Relaxed structures from a DFT study of these cases:
- H2 adsorbed on a full inhibitor layer of pivalic acid (bound by tBuCOOH → C5H9O2* + ½ H2; 3.4 per nm²) on bare Cu(111)
- the reaction C5H9O2* + H2 → tBuCOOH + H* at a full inhibitor layer of pivalic acid (bound by tBuCOOH → C5H9O2* + ½ H2; 3.4 per nm²) on bare Cu(111)

They can include metastable forms and reference structures, such as a clean host or a free molecule. Learned potentials proposed many of the starting structures, and made any amorphous part.

A slab (C25Cu108H47O10), relaxed in r2SCAN+rVV10 with the first 54 atoms held:
190
Lattice="13.0813 0 0 -6.5407 11.3288 0 0 0 27.5" pbc="T T F"
Cu 2.907 0 6
Cu 7.267 0 6
Cu 11.628 0 6
Cu 0.727 1.259 6
Cu 5.087 1.259 6
Cu 9.448 1.259 6
Cu -1.454 2.518 6
Cu 2.907 2.518 6
Cu 7.267 2.518 6
Cu 0.727 3.776 6
Cu 5.087 3.776 6
Cu 9.448 3.776 6
Cu -1.454 5.035 6
Cu 2.907 5.035 6
Cu 7.267 5.035 6
Cu -3.634 6.294 6
Cu 0.727 6.294 6
Cu 5.087 6.294 6
Cu -1.454 7.553 6
Cu 2.907 7.553 6
Cu 7.267 7.553 6
Cu -3.634 8.811 6
Cu 0.727 8.811 6
Cu 5.087 8.811 6
Cu -5.814 10.07 6
Cu -1.453 10.07 6
Cu 2.907 10.07 6
Cu 1.454 0 8.055
Cu 5.814 0 8.055
Cu 10.174 0 8.055
Cu -0.727 1.259 8.055
Cu 3.634 1.259 8.055
Cu 7.994 1.259 8.055
Cu 1.454 2.518 8.055
Cu 5.814 2.518 8.055
Cu 10.174 2.518 8.055
Cu -0.727 3.776 8.055
Cu 3.634 3.776 8.055
Cu 7.994 3.776 8.055
Cu -2.907 5.035 8.055
Cu 1.454 5.035 8.055
Cu 5.814 5.035 8.055
Cu -0.727 6.294 8.055
Cu 3.634 6.294 8.055
Cu 7.994 6.294 8.055
Cu -2.907 7.553 8.055
Cu 1.454 7.553 8.055
Cu 5.814 7.553 8.055
Cu -5.087 8.811 8.055
Cu -0.727 8.811 8.055
Cu 3.634 8.811 8.055
Cu -2.907 10.07 8.055
Cu 1.454 10.07 8.055
Cu 5.814 10.07 8.055
Cu -0.002 0.004 10.098
Cu 2.166 1.256 10.108
Cu 6.538 1.257 10.096
Cu 10.908 1.278 10.119
Cu 4.34 2.52 10.134
Cu 8.694 2.504 10.111
Cu 6.526 3.748 10.122
Cu 10.9 3.748 10.092
Cu -0.001 5 10.08
Cu 8.714 5.021 10.073
Cu -2.188 6.289 10.064
Cu 2.187 6.253 10.098
Cu 6.525 6.294 10.124
Cu -0.002 7.548 10.093
Cu 4.356 7.523 10.079
Cu 8.69 7.54 10.112
Cu -2.175 8.819 10.111
Cu 2.15 8.797 10.1
Cu 6.54 8.783 10.091
Cu -0.019 10.039 10.129
Cu -4.369 10.055 10.074
Cu 4.349 10.063 10.057
Cu -2.17 11.305 10.104
Cu 2.171 11.317 10.072
Cu -0.008 2.502 10.161
Cu 2.174 3.751 10.163
Cu 4.372 5.014 10.171
Cu 5.052 8.848 12.035
Cu 5.096 1.208 12.082
Cu 9.444 1.209 12.105
Cu 9.417 3.776 12.091
Cu 7.301 5.037 12.074
Cu -1.503 5.058 12.051
Cu 0.703 6.275 12.066
Cu 9.447 6.28 12.11
Cu -1.484 7.52 12.096
Cu 2.9 7.546 12.071
Cu -3.624 8.794 12.106
Cu 7.267 10.043 12.081
Cu 2.899 10.059 12.099
Cu -3.631 11.26 12.067
Cu 0.75 11.292 12.077
Cu 5.048 11.302 12.096
Cu 0.68 1.199 12.18
Cu 7.292 2.447 12.21
Cu 2.905 2.455 12.19
Cu 5.118 3.742 12.21
Cu 0.694 3.779 12.169
Cu 2.899 5.038 12.193
Cu 5.104 6.315 12.184
Cu 7.302 7.554 12.243
Cu 0.732 8.747 12.204
Cu 11.56 2.511 12.255
Cu -1.454 10.04 12.277
O 0.829 1.113 14.131
O 2.841 2.103 14.123
O -1.586 3.216 14.148
O 0.454 4.136 14.098
H 2.575 4.882 14.058
H 3.303 5.142 14.05
O 4.921 6.896 14.081
O 7.204 2.474 14.185
O 5.44 3.854 14.156
O 6.906 7.926 14.169
O 0.643 8.709 14.174
O -1.039 10.189 14.238
C 5.761 7.66 14.641
C 1.904 1.475 14.691
C 6.44 3.331 14.722
C -0.658 3.908 14.66
H 4.417 9.944 14.653
C -0.082 9.558 14.773
H -2.533 5.738 14.965
H -0.969 6.578 14.978
H 7.505 5.735 15.104
H 6.1 10.282 15.072
H 8.741 4.468 15.156
H -3.081 10.754 15.337
H 8.011 0.266 15.429
H -4.79 10.292 15.396
C 5.165 9.867 15.451
H 2.395 10.086 15.539
C -1.64 5.94 15.561
H 3.237 7.929 15.648
C 7.927 4.934 15.715
C 5.332 8.405 15.904
C -4.002 10.839 15.918
C -0.931 4.635 15.978
C 1.64 10.697 16.03
C 2.134 0.983 16.117
C 6.866 3.881 16.084
H 1.004 5.618 16.066
H 4.143 1.795 16.172
H 5.224 5.278 16.166
C 0.334 9.902 16.206
H 5.614 0.323 16.326
H 4.818 10.476 16.289
H 0.016 0.615 16.436
H 8.334 2.322 16.444
H 10.318 3.54 16.36
C 3.997 7.893 16.429
H -1.947 6.49 16.455
H 1.255 7.952 16.5
H 8.342 5.379 16.624
H 7.384 8.622 16.586
C 0.372 4.989 16.693
C 3.246 1.778 16.788
C 5.702 4.541 16.808
H 4.066 6.864 16.785
H 2.932 2.813 16.941
C -1.847 3.809 16.879
H -3.845 10.369 16.892
C -0.699 10.762 16.91
C 0.862 1.058 16.955
C 7.505 2.806 16.957
H 0.941 4.096 16.954
C 6.417 8.313 16.979
C 0.578 8.629 17.013
H 2.018 11.007 17.009
H 4.951 3.807 17.099
H -1.626 10.213 17.068
H 6.779 2.041 17.235
H 0.616 2.092 17.193
H -1.362 2.887 17.201
H -0.362 8.103 17.193
H 3.67 8.519 17.261
H 6.505 7.293 17.355
H 0.148 5.532 17.614
H 6.063 5.032 17.716
H 3.489 1.343 17.762
H -2.106 4.388 17.769
H 6.155 8.964 17.817
H 1.014 0.527 17.899
H 7.883 3.264 17.875
H -0.314 11.07 17.885
H 1.009 8.889 17.983

A slab (C25Cu108H47O10), relaxed in r2SCAN+rVV10 with the first 54 atoms held:
190
Lattice="13.0813 0 0 -6.5407 11.3288 0 0 0 27.5" pbc="T T F"
Cu 2.907 0 6
Cu 7.267 0 6
Cu 11.628 0 6
Cu 0.727 1.259 6
Cu 5.087 1.259 6
Cu 9.448 1.259 6
Cu -1.454 2.518 6
Cu 2.907 2.518 6
Cu 7.267 2.518 6
Cu 0.727 3.776 6
Cu 5.087 3.776 6
Cu 9.448 3.776 6
Cu -1.454 5.035 6
Cu 2.907 5.035 6
Cu 7.267 5.035 6
Cu -3.634 6.294 6
Cu 0.727 6.294 6
Cu 5.087 6.294 6
Cu -1.454 7.553 6
Cu 2.907 7.553 6
Cu 7.267 7.553 6
Cu -3.634 8.811 6
Cu 0.727 8.811 6
Cu 5.087 8.811 6
Cu -5.814 10.07 6
Cu -1.453 10.07 6
Cu 2.907 10.07 6
Cu 1.454 0 8.055
Cu 5.814 0 8.055
Cu 10.174 0 8.055
Cu -0.727 1.259 8.055
Cu 3.634 1.259 8.055
Cu 7.994 1.259 8.055
Cu 1.454 2.518 8.055
Cu 5.814 2.518 8.055
Cu 10.174 2.518 8.055
Cu -0.727 3.776 8.055
Cu 3.634 3.776 8.055
Cu 7.994 3.776 8.055
Cu -2.907 5.035 8.055
Cu 1.454 5.035 8.055
Cu 5.814 5.035 8.055
Cu -0.727 6.294 8.055
Cu 3.634 6.294 8.055
Cu 7.994 6.294 8.055
Cu -2.907 7.553 8.055
Cu 1.454 7.553 8.055
Cu 5.814 7.553 8.055
Cu -5.087 8.811 8.055
Cu -0.727 8.811 8.055
Cu 3.634 8.811 8.055
Cu -2.907 10.07 8.055
Cu 1.454 10.07 8.055
Cu 5.814 10.07 8.055
Cu 0.002 0.006 10.091
Cu 8.723 0.003 10.096
Cu 2.169 1.254 10.111
Cu 6.537 1.258 10.094
Cu 10.895 1.278 10.139
Cu 4.341 2.521 10.136
Cu 8.701 2.495 10.134
Cu 2.167 3.737 10.133
Cu 6.528 3.748 10.123
Cu 10.899 3.753 10.087
Cu 0 5.002 10.084
Cu 4.387 5.015 10.141
Cu 8.711 5.025 10.07
Cu -2.19 6.291 10.064
Cu 2.177 6.268 10.076
Cu 6.522 6.298 10.131
Cu -0.005 7.547 10.1
Cu 4.353 7.523 10.081
Cu 8.687 7.543 10.115
Cu -2.176 8.819 10.113
Cu 2.149 8.796 10.101
Cu 6.54 8.786 10.091
Cu -0.017 10.036 10.126
Cu -4.367 10.057 10.076
Cu 4.35 10.063 10.055
Cu -2.167 11.303 10.108
Cu -0.006 2.504 10.157
Cu 5.052 8.835 12.035
Cu 5.09 1.212 12.083
Cu 9.42 3.797 12.081
Cu 2.897 5.031 12.083
Cu 7.295 5.039 12.077
Cu -1.495 5.068 12.05
Cu 0.721 6.274 12.081
Cu 9.445 6.287 12.111
Cu -1.481 7.522 12.098
Cu 2.894 7.523 12.084
Cu -3.627 8.795 12.109
Cu 2.901 10.04 12.085
Cu 7.271 10.041 12.08
Cu -3.631 11.266 12.071
Cu 0.735 11.291 12.067
Cu 5.064 11.287 12.079
Cu 0.682 1.201 12.173
Cu 9.452 1.213 12.209
Cu 2.9 2.475 12.202
Cu 7.266 2.461 12.197
Cu 11.593 2.537 12.218
Cu 0.727 3.793 12.18
Cu 5.09 3.757 12.219
Cu 5.078 6.293 12.198
Cu 0.733 8.752 12.214
Cu 7.29 7.55 12.251
Cu -1.457 10.04 12.288
H 9.87 1.179 14.049
O 0.805 1.117 14.127
H 9.18 1.529 14.098
O 2.843 2.056 14.122
O -1.567 3.195 14.121
O 0.465 4.14 14.103
O 4.889 6.882 14.084
O 7.18 2.484 14.181
O 5.405 3.846 14.164
O 6.871 7.92 14.173
O 0.637 8.7 14.184
O -1.072 10.146 14.262
C 5.724 7.652 14.64
C 1.889 1.451 14.688
C 6.405 3.329 14.728
C -0.646 3.889 14.65
H 4.353 9.924 14.651
C -0.117 9.514 14.795
H -2.536 5.694 14.949
H -0.98 6.548 15.007
H 6.037 10.279 15.053
H 8.703 4.46 15.192
H 7.472 5.731 15.158
H -3.114 10.711 15.324
C 5.109 9.86 15.442
H -4.828 10.266 15.365
H 7.88 0.247 15.569
C -1.657 5.896 15.567
H 3.194 7.92 15.637
H 2.325 10.101 15.607
C 7.887 4.918 15.757
C 5.287 8.401 15.9
C -4.039 10.8 15.898
C -0.944 4.59 15.977
C 2.11 0.945 16.111
C 6.819 3.863 16.1
H 0.998 5.553 16.093
C 1.545 10.658 16.124
H 4.122 1.748 16.177
H 5.166 5.25 16.164
C 0.266 9.815 16.249
H 10.3 3.491 16.317
H 4.766 10.471 16.282
H 5.489 0.191 16.415
H -0.01 0.584 16.423
C 3.952 7.883 16.42
H 8.292 2.31 16.479
H -1.99 6.428 16.462
H 1.23 7.878 16.486
H 7.334 8.632 16.589
C 0.348 4.938 16.714
H 8.3 5.343 16.676
C 3.225 1.727 16.792
C -1.87 3.747 16.85
C 5.647 4.522 16.814
H 4.02 6.853 16.771
C 0.837 1.019 16.947
H -3.895 10.318 16.868
H 2.914 2.762 16.954
C 7.439 2.776 16.971
H 0.903 4.041 16.991
C 6.368 8.317 16.978
C 0.536 8.524 17.017
C -0.8 10.62 16.97
H 4.899 3.785 17.106
H -1.711 10.036 17.101
H 1.907 10.934 17.119
H 6.712 1.997 17.207
H 0.595 2.053 17.194
H -1.389 2.817 17.157
H -0.391 7.972 17.177
H 3.622 8.506 17.254
H 6.462 7.296 17.353
H 0.113 5.488 17.628
H -2.138 4.306 17.75
H 6.002 5.021 17.72
H 3.463 1.282 17.761
H 6.099 8.964 17.816
H 0.986 0.479 17.886
H 7.781 3.217 17.91
H 0.959 8.763 17.996
H -0.434 10.907 17.959

A slab (C25Cu108H45O10), relaxed in r2SCAN+rVV10 with the first 54 atoms held:
188
Lattice="13.0813 0 0 -6.5407 11.3288 0 0 0 27.5" pbc="T T F"
Cu 2.907 0 6
Cu 7.267 0 6
Cu 11.628 0 6
Cu 0.727 1.259 6
Cu 5.087 1.259 6
Cu 9.448 1.259 6
Cu -1.454 2.518 6
Cu 2.907 2.518 6
Cu 7.267 2.518 6
Cu 0.727 3.776 6
Cu 5.087 3.776 6
Cu 9.448 3.776 6
Cu -1.454 5.035 6
Cu 2.907 5.035 6
Cu 7.267 5.035 6
Cu -3.634 6.294 6
Cu 0.727 6.294 6
Cu 5.087 6.294 6
Cu -1.454 7.553 6
Cu 2.907 7.553 6
Cu 7.267 7.553 6
Cu -3.634 8.811 6
Cu 0.727 8.811 6
Cu 5.087 8.811 6
Cu -5.814 10.07 6
Cu -1.453 10.07 6
Cu 2.907 10.07 6
Cu 1.454 0 8.055
Cu 5.814 0 8.055
Cu 10.174 0 8.055
Cu -0.727 1.259 8.055
Cu 3.634 1.259 8.055
Cu 7.994 1.259 8.055
Cu 1.454 2.518 8.055
Cu 5.814 2.518 8.055
Cu 10.174 2.518 8.055
Cu -0.727 3.776 8.055
Cu 3.634 3.776 8.055
Cu 7.994 3.776 8.055
Cu -2.907 5.035 8.055
Cu 1.454 5.035 8.055
Cu 5.814 5.035 8.055
Cu -0.727 6.294 8.055
Cu 3.634 6.294 8.055
Cu 7.994 6.294 8.055
Cu -2.907 7.553 8.055
Cu 1.454 7.553 8.055
Cu 5.814 7.553 8.055
Cu -5.087 8.811 8.055
Cu -0.727 8.811 8.055
Cu 3.634 8.811 8.055
Cu -2.907 10.07 8.055
Cu 1.454 10.07 8.055
Cu 5.814 10.07 8.055
Cu -0.001 0.006 10.1
Cu 2.167 1.255 10.113
Cu 6.538 1.255 10.098
Cu 10.909 1.279 10.121
Cu 4.34 2.52 10.136
Cu 8.694 2.503 10.112
Cu 2.167 3.738 10.13
Cu 6.528 3.746 10.127
Cu 10.898 3.751 10.091
Cu -0.002 5.002 10.085
Cu 4.388 5.015 10.143
Cu 8.713 5.022 10.075
Cu -2.189 6.287 10.068
Cu 2.177 6.268 10.078
Cu 6.524 6.297 10.131
Cu -0.003 7.547 10.1
Cu 4.355 7.524 10.082
Cu 8.689 7.541 10.113
Cu -2.175 8.818 10.112
Cu 2.153 8.797 10.106
Cu 6.539 8.786 10.092
Cu -0.017 10.037 10.13
Cu -4.368 10.057 10.076
Cu 4.351 10.064 10.059
Cu -2.169 11.305 10.107
Cu 2.172 11.317 10.074
Cu -0.009 2.504 10.166
Cu 5.048 8.842 12.037
Cu 5.095 1.213 12.085
Cu 9.445 1.21 12.108
Cu 9.415 3.776 12.092
Cu 2.9 5.031 12.084
Cu 7.296 5.037 12.079
Cu -1.499 5.055 12.057
Cu 0.719 6.268 12.084
Cu 9.445 6.281 12.111
Cu -1.481 7.517 12.098
Cu 2.895 7.525 12.086
Cu -3.627 8.795 12.107
Cu 7.266 10.044 12.083
Cu 2.899 10.055 12.099
Cu -3.632 11.266 12.072
Cu 0.75 11.292 12.08
Cu 5.048 11.302 12.099
Cu 0.681 1.201 12.184
Cu 7.287 2.449 12.211
Cu 2.905 2.478 12.198
Cu 0.724 3.785 12.177
Cu 5.1 3.756 12.222
Cu 5.08 6.297 12.199
Cu 7.292 7.551 12.243
Cu 0.733 8.745 12.208
Cu 11.567 2.517 12.254
Cu -1.455 10.039 12.277
O 0.824 1.131 14.135
O 2.855 2.085 14.118
O -1.571 3.284 14.121
O 0.495 4.151 14.098
O 4.899 6.906 14.08
O 7.207 2.48 14.182
O 5.443 3.863 14.158
O 6.891 7.926 14.162
O 0.659 8.731 14.175
O -1.039 10.191 14.235
C -0.626 3.949 14.646
C 5.744 7.666 14.636
C 1.906 1.479 14.691
C 6.445 3.34 14.719
H 4.416 9.959 14.652
C -0.075 9.574 14.772
H -2.506 5.772 14.961
H -0.943 6.618 14.968
H 8.749 4.482 15.147
H 7.51 5.747 15.091
H 6.1 10.287 15.073
H -3.087 10.758 15.341
H 8.012 0.287 15.42
C 5.163 9.876 15.45
H -4.796 10.298 15.405
H 2.398 10.111 15.542
C -1.611 5.977 15.553
H 3.224 7.954 15.645
C 7.934 4.949 15.704
C 5.322 8.413 15.9
C -4.006 10.845 15.923
C -0.898 4.673 15.966
H 1.05 5.631 16.038
C 1.641 10.722 16.027
C 2.133 0.991 16.119
C 6.875 3.894 16.079
H 4.141 1.804 16.17
H 5.222 5.281 16.159
C 0.337 9.926 16.203
H 5.612 0.344 16.314
H 10.347 3.586 16.35
H 4.819 10.485 16.29
H 0.014 0.628 16.439
H 8.352 2.344 16.441
H -1.916 6.526 16.448
C 3.984 7.906 16.424
H 1.254 7.974 16.508
H 8.349 5.397 16.611
H 7.376 8.62 16.581
C 0.408 5.024 16.676
C 3.246 1.787 16.789
C 5.71 4.553 16.804
H 4.043 6.873 16.769
H 2.932 2.821 16.941
C -1.815 3.848 16.866
H -3.848 10.378 16.898
C -0.7 10.786 16.901
C 0.86 1.071 16.956
C 7.52 2.824 16.953
H 0.966 4.128 16.952
C 6.408 8.314 16.973
C 0.58 8.657 17.018
H 2.015 11.039 17.005
H 4.965 3.814 17.1
H -1.625 10.235 17.06
H 0.617 2.108 17.19
H 6.798 2.055 17.23
H -1.334 2.923 17.184
H -0.36 8.135 17.205
H 6.493 7.292 17.347
H 3.664 8.528 17.262
H 0.19 5.583 17.589
H 6.072 5.049 17.708
H 3.491 1.352 17.761
H -2.068 4.426 17.759
H 6.149 8.963 17.813
H 1.012 0.544 17.901
H 7.894 3.285 17.871
H -0.317 11.099 17.876
H 1.016 8.922 17.985

A slab (C20Cu108H37O8), relaxed in r2SCAN+rVV10 with the first 54 atoms held:
173
Lattice="13.0813 0 0 -6.5407 11.3288 0 0 0 27.5" pbc="T T F"
Cu 2.907 0 6
Cu 7.267 0 6
Cu 11.628 0 6
Cu 0.727 1.259 6
Cu 5.087 1.259 6
Cu 9.448 1.259 6
Cu -1.454 2.518 6
Cu 2.907 2.518 6
Cu 7.267 2.518 6
Cu 0.727 3.776 6
Cu 5.087 3.776 6
Cu 9.448 3.776 6
Cu -1.454 5.035 6
Cu 2.907 5.035 6
Cu 7.267 5.035 6
Cu -3.634 6.294 6
Cu 0.727 6.294 6
Cu 5.087 6.294 6
Cu -1.454 7.553 6
Cu 2.907 7.553 6
Cu 7.267 7.553 6
Cu -3.634 8.811 6
Cu 0.727 8.811 6
Cu 5.087 8.811 6
Cu -5.814 10.07 6
Cu -1.453 10.07 6
Cu 2.907 10.07 6
Cu 1.454 0 8.055
Cu 5.814 0 8.055
Cu 10.174 0 8.055
Cu -0.727 1.259 8.055
Cu 3.634 1.259 8.055
Cu 7.994 1.259 8.055
Cu 1.454 2.518 8.055
Cu 5.814 2.518 8.055
Cu 10.174 2.518 8.055
Cu -0.727 3.776 8.055
Cu 3.634 3.776 8.055
Cu 7.994 3.776 8.055
Cu -2.907 5.035 8.055
Cu 1.454 5.035 8.055
Cu 5.814 5.035 8.055
Cu -0.727 6.294 8.055
Cu 3.634 6.294 8.055
Cu 7.994 6.294 8.055
Cu -2.907 7.553 8.055
Cu 1.454 7.553 8.055
Cu 5.814 7.553 8.055
Cu -5.087 8.811 8.055
Cu -0.727 8.811 8.055
Cu 3.634 8.811 8.055
Cu -2.907 10.07 8.055
Cu 1.454 10.07 8.055
Cu 5.814 10.07 8.055
Cu 0.006 0.005 10.114
Cu 10.894 1.248 10.078
Cu 2.173 1.261 10.121
Cu 6.536 1.26 10.097
Cu 0.003 2.483 10.108
Cu 4.346 2.532 10.143
Cu 8.696 2.507 10.111
Cu 6.53 3.75 10.122
Cu 2.183 3.759 10.113
Cu 10.898 3.76 10.077
Cu -0.003 5.027 10.087
Cu 8.716 5.017 10.084
Cu -2.185 6.283 10.077
Cu 2.171 6.273 10.052
Cu 6.525 6.294 10.126
Cu 0.006 7.545 10.124
Cu 4.333 7.528 10.093
Cu 8.694 7.533 10.118
Cu -2.175 8.809 10.103
Cu 2.151 8.792 10.12
Cu 6.531 8.777 10.113
Cu -0.019 10.043 10.119
Cu 4.358 10.045 10.079
Cu -4.366 10.053 10.079
Cu -2.178 11.307 10.105
Cu 2.169 11.32 10.071
Cu 4.371 5.026 10.168
Cu 5.085 1.236 12.084
Cu 9.467 1.224 12.109
Cu 11.592 2.499 12.112
Cu 0.672 3.753 12.086
Cu 9.468 3.76 12.115
Cu -1.463 5.007 12.123
Cu 2.863 5.038 12.14
Cu 7.317 5.035 12.08
Cu -3.605 6.257 12.123
Cu -1.477 7.496 12.1
Cu 2.831 7.515 12.12
Cu -3.626 8.791 12.1
Cu 5.017 8.834 12.092
Cu 7.263 10.045 12.085
Cu 2.881 10.072 12.089
Cu -3.657 11.292 12.084
Cu 0.744 11.313 12.071
Cu 5.058 11.307 12.101
Cu 0.691 1.22 12.239
Cu 2.911 2.508 12.194
Cu 7.293 2.456 12.199
Cu 5.117 3.792 12.233
Cu 0.7 6.237 12.165
Cu 5.098 6.32 12.179
Cu 0.695 8.795 12.219
Cu -1.485 10.059 12.211
Cu 7.334 7.536 12.254
H 2.139 6.256 13.114
O 4.865 7.545 13.841
O 2.717 2.587 14.145
O 5.713 4.156 14.115
O 0.806 1.415 14.203
O 7.285 2.56 14.173
O 0.578 8.887 14.182
O -1.311 10.094 14.172
O 7.042 7.807 14.253
C 5.841 7.932 14.588
C 1.716 2.107 14.747
C 6.653 3.526 14.689
H 4.265 10.116 14.732
C -0.334 9.549 14.757
H 5.971 10.594 14.895
H 8.205 5.691 15.092
H 9.176 4.209 15.253
C 5.128 10.117 15.405
C 8.424 4.837 15.738
H 0.39 4.217 15.783
H 3.4 8.019 15.813
H 7.571 0.173 15.911
C 5.469 8.684 15.864
H -0.588 2.752 15.982
C 7.148 4.028 16.047
H 5.857 5.753 16.043
H 1.956 10.008 16.112
C 1.55 2.423 16.234
H 2.911 4.115 16.215
C -0.194 9.736 16.266
H 4.873 10.722 16.279
H 5.033 0.135 16.368
C 0.286 3.29 16.355
H 7.516 9.204 16.368
H 8.284 2.239 16.519
H 0.805 7.822 16.512
C 4.226 8.079 16.523
C 1.087 10.562 16.464
H 0.497 0.567 16.639
H 3.671 2.586 16.646
C 6.115 4.93 16.705
H 8.844 5.218 16.673
H -2.321 9.928 16.668
C 2.763 3.182 16.759
H -0.941 7.759 16.794
C 6.651 8.725 16.829
C -1.397 10.483 16.836
H 2.243 0.472 16.905
H 5.199 4.385 16.935
H 4.418 7.078 16.911
C -0.042 8.365 16.931
C 1.364 1.113 17.005
C 7.499 2.853 16.958
H 6.628 2.218 17.141
H 6.944 7.72 17.135
H 0.119 3.552 17.402
H 3.92 8.713 17.359
H 1.218 10.793 17.524
H 6.519 5.336 17.636
H 6.373 9.29 17.721
H 2.625 3.408 17.819
H 7.85 3.234 17.919
H -1.266 10.622 17.912
H 0.119 8.496 18.004
H 1.22 1.33 18.066

A slab (C20Cu108H37O8), relaxed in r2SCAN+rVV10 with the first 54 atoms held:
173
Lattice="13.0813 0 0 -6.5407 11.3288 0 0 0 27.5" pbc="T T F"
Cu 2.907 0 6
Cu 7.267 0 6
Cu 11.628 0 6
Cu 0.727 1.259 6
Cu 5.087 1.259 6
Cu 9.448 1.259 6
Cu -1.454 2.518 6
Cu 2.907 2.518 6
Cu 7.267 2.518 6
Cu 0.727 3.776 6
Cu 5.087 3.776 6
Cu 9.448 3.776 6
Cu -1.454 5.035 6
Cu 2.907 5.035 6
Cu 7.267 5.035 6
Cu -3.634 6.294 6
Cu 0.727 6.294 6
Cu 5.087 6.294 6
Cu -1.454 7.552 6
Cu 2.907 7.552 6
Cu 7.267 7.552 6
Cu -3.634 8.811 6
Cu 0.727 8.811 6
Cu 5.087 8.811 6
Cu -5.814 10.07 6
Cu -1.454 10.07 6
Cu 2.907 10.07 6
Cu 1.454 0 8.056
Cu 5.814 0 8.056
Cu 10.174 0 8.056
Cu -0.727 1.259 8.056
Cu 3.634 1.259 8.056
Cu 7.994 1.259 8.056
Cu 1.454 2.518 8.056
Cu 5.814 2.518 8.056
Cu 10.174 2.518 8.056
Cu -0.727 3.776 8.056
Cu 3.634 3.776 8.056
Cu 7.994 3.776 8.056
Cu -2.907 5.035 8.056
Cu 1.454 5.035 8.056
Cu 5.814 5.035 8.056
Cu -0.727 6.294 8.056
Cu 3.634 6.294 8.056
Cu 7.994 6.294 8.056
Cu -2.907 7.552 8.056
Cu 1.454 7.552 8.056
Cu 5.814 7.552 8.056
Cu -5.087 8.811 8.056
Cu -0.727 8.811 8.056
Cu 3.634 8.811 8.056
Cu -2.907 10.07 8.056
Cu 1.454 10.07 8.056
Cu 5.814 10.07 8.056
Cu 0.008 0.011 10.111
Cu 10.9 1.249 10.076
Cu 2.175 1.26 10.124
Cu 6.538 1.256 10.091
Cu 0.015 2.504 10.136
Cu 4.352 2.528 10.137
Cu 8.702 2.506 10.107
Cu 2.182 3.744 10.103
Cu 6.539 3.753 10.121
Cu 10.899 3.762 10.075
Cu -0.012 5.018 10.068
Cu 8.696 5.018 10.108
Cu -2.187 6.282 10.076
Cu 2.171 6.275 10.071
Cu 6.53 6.286 10.144
Cu 0.009 7.533 10.135
Cu 4.348 7.536 10.078
Cu 8.695 7.532 10.116
Cu -2.176 8.807 10.103
Cu 2.146 8.806 10.106
Cu 6.534 8.778 10.111
Cu -0.022 10.04 10.116
Cu 4.361 10.05 10.078
Cu -4.367 10.054 10.079
Cu -2.177 11.302 10.102
Cu 2.172 11.319 10.073
Cu 4.362 5.031 10.162
Cu 5.099 1.223 12.079
Cu 9.478 1.225 12.108
Cu 11.6 2.503 12.11
Cu 0.691 3.783 12.143
Cu 9.468 3.75 12.108
Cu -1.485 5.006 12.112
Cu 2.87 5.032 12.145
Cu 9.465 6.259 12.124
Cu -1.483 7.496 12.1
Cu 2.849 7.548 12.063
Cu -3.628 8.788 12.101
Cu 5.034 8.844 12.089
Cu 2.893 10.078 12.093
Cu 7.268 10.058 12.086
Cu -3.65 11.28 12.085
Cu 0.75 11.289 12.068
Cu 5.068 11.314 12.105
Cu 0.704 1.234 12.237
Cu 7.298 2.417 12.181
Cu 2.946 2.482 12.195
Cu 5.114 3.784 12.197
Cu 7.301 5.026 12.151
Cu 0.698 6.245 12.165
Cu 5.038 6.334 12.167
Cu 7.317 7.547 12.236
Cu 0.714 8.767 12.221
Cu -1.475 10.048 12.215
H 1.428 5.017 13.113
O 6.211 4.432 13.91
O 4.835 7.491 13.867
O 0.819 1.466 14.197
O 2.829 2.46 14.161
O 7.31 2.508 14.189
O 7.017 7.797 14.226
O 0.606 8.881 14.185
O -1.275 10.101 14.175
C 6.903 3.611 14.621
C 5.82 7.895 14.587
C 1.787 2.064 14.753
C -0.298 9.554 14.759
H 4.242 10.071 14.764
H 5.948 10.554 14.906
H 8.297 5.851 15.156
H 9.361 4.429 15.252
C 5.114 10.072 15.426
C 8.563 4.98 15.758
H 7.653 0.159 15.928
H 0.504 4.173 15.868
H 3.403 7.969 15.868
C 5.47 8.64 15.875
C 7.338 4.075 16.005
H 5.915 5.699 16.026
H -0.491 2.721 16.056
H 2.004 9.971 16.117
C 1.646 2.353 16.248
H 3.032 4.023 16.249
H 5.106 0.169 16.347
H 7.525 9.166 16.335
C -0.153 9.748 16.267
H 4.869 10.674 16.306
H 8.554 2.325 16.427
C 0.399 3.235 16.42
H 0.801 7.814 16.524
C 1.146 10.541 16.472
H 0.573 0.502 16.615
H 3.776 2.471 16.637
C 4.247 8.023 16.557
C 6.227 4.88 16.67
H 8.946 5.33 16.72
H -2.274 9.982 16.671
C 2.879 3.079 16.774
H -0.95 7.787 16.783
C 6.672 8.686 16.815
C -1.34 10.524 16.83
H 2.323 0.374 16.851
C 7.739 2.89 16.878
H 5.354 4.258 16.874
H 4.453 7.017 16.926
C -0.04 8.373 16.934
C 1.454 1.024 16.984
H 6.898 2.21 17.031
H 6.975 7.683 17.119
H 3.96 8.643 17.41
H 0.264 3.474 17.477
H 1.283 10.761 17.535
H 6.584 5.289 17.618
H 6.411 9.253 17.711
H 2.76 3.285 17.84
H 8.066 3.256 17.854
H -1.204 10.676 17.904
H 0.111 8.497 18.009
H 1.329 1.21 18.054
